Relaxed structures: bilayer NiGa2S4

The layers stand free in vacuum.

One layer alone (2 Ga, 1 Ni and 4 S atoms), relaxed in r2SCAN+rVV10:
7
Lattice="3.6129 0 0 -1.8064 3.1288 0 0 0 37.8" pbc="T T F"
S 0 2.086 20.496
Ga 1.806 1.043 21.527
S 1.806 1.043 23.72
Ni 0 0 24.914
S 0 2.086 26.107
Ga 0 2.086 28.3
S 1.806 1.043 29.33
